Relaxed structures: C2/c Nb2O5(100) on Cmcm MgTi2O5(001)

2 cells of Nb2O5(100) on 3 of MgTi2O5(001), with [01-1] along [310]; the film is strained by +0.9% and −0.3% in the plane and −0.2% along its normal. The learned potential PET-MAD placed the film on the substrate, for up to three pairs of terminations. DFT then relaxed up to 6 Å on each side of the interface, with the rest of the substrate held and the rest of the film rigid, and the same atoms of each slab alone.

The strained slab of C2/c Nb2O5(100) alone (24 Nb and 60 O atoms), relaxed in r2SCAN+rVV10:
84
Lattice="5.5974 4.8526 0 -5.5974 4.8526 0 0 0 30.72" pbc="T T F"
O -4.461 3.985 6.61
O 1.136 3.984 6.611
O -1.664 4.279 6.613
O 3.934 4.278 6.613
Nb -0.018 0.353 7.407
O 1.358 1.617 7.433
O -1.44 1.793 7.433
Nb -2.817 3.053 7.409
Nb 2.781 3.054 7.41
Nb -0.019 5.204 7.407
O 1.357 6.47 7.431
O -1.44 6.646 7.435
O -2.926 3.635 9.207
O 2.671 3.636 9.208
O -0.127 4.62 9.204
O -0.127 9.473 9.204
O 0.768 1.968 10.531
O -2.03 6.287 10.534
O 3.567 6.287 10.534
O 0.768 6.821 10.531
Nb -3.369 2.945 10.931
Nb 2.228 2.945 10.931
Nb -0.569 5.308 10.927
Nb 5.028 5.308 10.927
O -1.473 3.787 11.74
O 4.125 3.786 11.74
O -4.271 4.47 11.743
O 1.326 4.47 11.743
O -0.394 1.36 12.825
O -0.394 6.212 12.825
O -3.197 6.905 12.831
O 2.401 6.905 12.831
Nb -1.29 2.874 13.636
Nb -4.089 5.368 13.643
Nb 1.508 5.368 13.643
Nb -1.29 7.727 13.636
O 0.162 3.863 14.026
O -2.614 4.422 14.031
O 2.983 4.422 14.031
O 0.162 8.715 14.026
O 1.024 1.205 15.363
O -1.758 2.199 15.361
O 1.024 6.057 15.363
O -1.758 7.051 15.361
O -3.728 3.838 16.693
O 1.87 3.838 16.693
O -0.906 4.396 16.697
O 4.691 4.396 16.697
Nb 0.543 0.533 17.087
Nb -2.253 2.892 17.077
Nb 0.543 5.385 17.087
Nb -2.253 7.745 17.077
O -0.348 2.048 17.9
O -3.143 6.211 17.89
O 2.455 6.211 17.89
O -0.348 6.901 17.9
O -2.068 3.786 18.978
O 3.529 3.786 18.978
O -4.871 4.479 18.983
O 0.726 4.479 18.983
Nb -0.161 2.947 19.787
Nb -2.959 5.318 19.782
Nb 2.638 5.318 19.782
Nb -0.161 7.799 19.787
O -1.505 1.436 20.191
O 1.295 1.978 20.19
O -1.505 6.288 20.191
O 1.295 6.831 20.19
O -0.609 3.624 21.522
O -3.407 4.643 21.52
O 2.191 4.643 21.52
O -0.609 8.477 21.522
O 0.707 1.625 23.311
Nb -0.708 3.052 23.314
Nb -3.506 5.207 23.313
Nb 2.091 5.207 23.313
O 0.707 6.478 23.311
O -2.095 6.644 23.318
O 3.502 6.644 23.318
Nb -0.708 7.905 23.314
O 0.898 4.005 24.114
O -1.897 4.267 24.11
O 3.7 4.267 24.11
O 0.897 8.858 24.114

The interface (12 Mg, 24 Nb, 120 O and 24 Ti atoms), relaxed in r2SCAN+rVV10:
180
Lattice="5.5974 4.8526 0 -5.5974 4.8526 0 0 0 50.4" pbc="T T F"
O -1.865 2.626 6.504
O 1.867 2.626 6.504
O 0.001 7.479 6.504
Mg 0 2.023 6.629
Mg -1.866 6.875 6.629
Mg 1.865 6.875 6.629
O -0.001 0.435 7.72
O -1.867 5.288 7.72
O 1.864 5.288 7.72
Ti -1.867 3.538 8.199
Ti 1.865 3.538 8.199
Ti -0.001 8.39 8.199
O -0.002 3.073 8.355
O -1.867 7.925 8.355
O 1.864 7.925 8.355
O -1.867 1.778 9.532
O 1.865 1.778 9.532
O -0.001 6.631 9.532
Ti 0.002 1.262 9.598
Ti -1.864 6.115 9.598
Ti 1.868 6.115 9.598
O -1.865 4.399 10.043
O 1.866 4.399 10.043
O 0 9.252 10.043
O 0 2.116 11.403
Mg -1.866 2.945 11.403
Mg 1.866 2.945 11.403
O -1.866 6.968 11.403
O 1.866 6.968 11.403
Mg 0 7.798 11.403
O -1.866 4.396 12.763
O 1.866 4.396 12.763
O 0 9.249 12.763
Ti 0 1.293 13.229
Ti -1.866 6.145 13.229
Ti 1.866 6.145 13.229
O -1.866 1.808 13.273
O 1.866 1.808 13.273
O 0 6.661 13.273
O 0 3.044 14.518
O -1.866 7.897 14.518
O 1.866 7.897 14.518
Ti -1.866 3.56 14.562
Ti 1.866 3.56 14.562
Ti 0 8.412 14.562
O 0 0.456 15.028
O -1.866 5.309 15.028
O 1.866 5.309 15.028
Mg 0 1.907 16.388
O -1.866 2.737 16.388
O 1.866 2.737 16.388
Mg -1.866 6.76 16.388
Mg 1.866 6.76 16.388
O 0 7.589 16.388
O 0 0.456 17.747
O -1.866 5.309 17.747
O 1.866 5.309 17.747
Ti -1.866 3.56 18.213
Ti 1.866 3.56 18.213
Ti 0 8.412 18.213
O 0 3.044 18.257
O -1.866 7.897 18.257
O 1.866 7.897 18.257
Ti 0 1.293 19.546
O -1.866 1.808 19.502
O 1.866 1.808 19.502
Ti -1.866 6.145 19.546
Ti 1.866 6.145 19.546
O 0 6.661 19.502
O -1.866 4.396 20.012
O 1.866 4.396 20.012
O 0 9.249 20.012
O -1.86 6.967 21.337
O -0.025 2.079 21.389
Mg 1.859 2.944 21.358
Mg -1.854 2.952 21.381
O 1.884 6.965 21.416
Mg -0.003 7.798 21.358
O 1.891 4.465 22.707
O -0.064 9.254 22.73
O -1.828 4.401 22.751
O 1.861 1.764 23.139
Ti -1.873 6.181 23.197
Ti 1.868 6.2 23.243
O 0.003 6.652 23.216
Ti 0.009 1.315 23.254
O -1.87 1.72 23.357
O -1.909 7.972 24.14
O 0.011 3.055 24.172
Ti 1.833 3.495 24.352
O 1.892 7.894 24.381
Ti -0.046 8.351 24.386
Ti -1.867 3.624 24.503
O -1.921 5.445 25.006
O 0.322 0.318 25.084
O 1.517 5.142 25.156
O 1.97 2.87 26.272
O -1.223 3.213 26.288
O -0.702 8.04 26.324
Nb -1.931 6.591 27.034
O 1.785 7.611 26.986
Nb 1.145 4.405 27.132
Nb -5.026 4.505 27.175
O -3.298 5.31 27.302
O -0.398 5.576 27.301
Nb -2.181 2.214 27.529
O -0.484 1.048 27.627
O 2.635 5.216 27.704
O -2.15 7.318 28.774
O 0.685 3.716 28.901
O 0.472 8.638 28.986
O -2.106 2.991 29.216
O -1.215 5.384 30.324
O 4.294 5.421 30.326
O -4.036 5.901 30.312
O 1.524 5.943 30.292
Nb 0.236 4.356 30.648
Nb -2.564 6.873 30.637
Nb 0.16 9.272 30.709
Nb 2.961 6.9 30.803
O -0.678 2.892 31.544
O 2.121 3.561 31.467
O -0.736 7.74 31.508
O -3.554 3.573 31.555
O 0.367 0.452 32.611
O 0.367 5.304 32.611
O -2.428 5.997 32.606
O 3.169 5.997 32.606
Nb -0.526 1.988 33.424
Nb -3.324 4.482 33.416
Nb 2.274 4.482 33.416
Nb -0.526 6.841 33.424
O 0.95 2.934 33.811
O -1.872 3.494 33.806
O 3.725 3.494 33.806
O 0.95 7.787 33.811
O -1.01 1.299 35.143
O -3.792 5.158 35.142
O 1.806 5.158 35.142
O -1.01 6.152 35.143
O -2.94 2.96 36.477
O 2.657 2.96 36.477
O -0.164 3.518 36.473
O -0.164 8.371 36.473
Nb -1.491 1.971 36.867
Nb -4.287 4.465 36.857
Nb 1.311 4.465 36.857
Nb -1.491 6.824 36.867
O 0.421 1.145 37.67
O -2.382 5.309 37.68
O 3.216 5.309 37.68
O 0.421 5.998 37.67
O -1.308 2.878 38.763
O -4.102 3.571 38.758
O 1.495 3.571 38.758
O -1.308 7.73 38.763
Nb 0.605 2.039 39.562
Nb -2.195 4.41 39.567
Nb 3.403 4.41 39.567
Nb 0.604 6.891 39.562
O -0.739 5.378 39.97
O 4.858 5.378 39.97
O -3.539 5.921 39.971
O 2.058 5.921 39.971
O 0.157 2.713 41.3
O -2.643 3.733 41.302
O 2.954 3.733 41.302
O 0.157 7.566 41.3
Nb 0.057 2.15 43.094
Nb -2.742 4.304 43.094
Nb 2.855 4.304 43.094
O -4.129 5.566 43.098
O 1.469 5.566 43.098
O -1.327 5.732 43.091
O 4.27 5.732 43.091
Nb 0.057 7.002 43.094
O 1.666 3.09 43.891
O -1.136 3.351 43.895
O 1.666 7.942 43.891
O -1.136 8.204 43.895
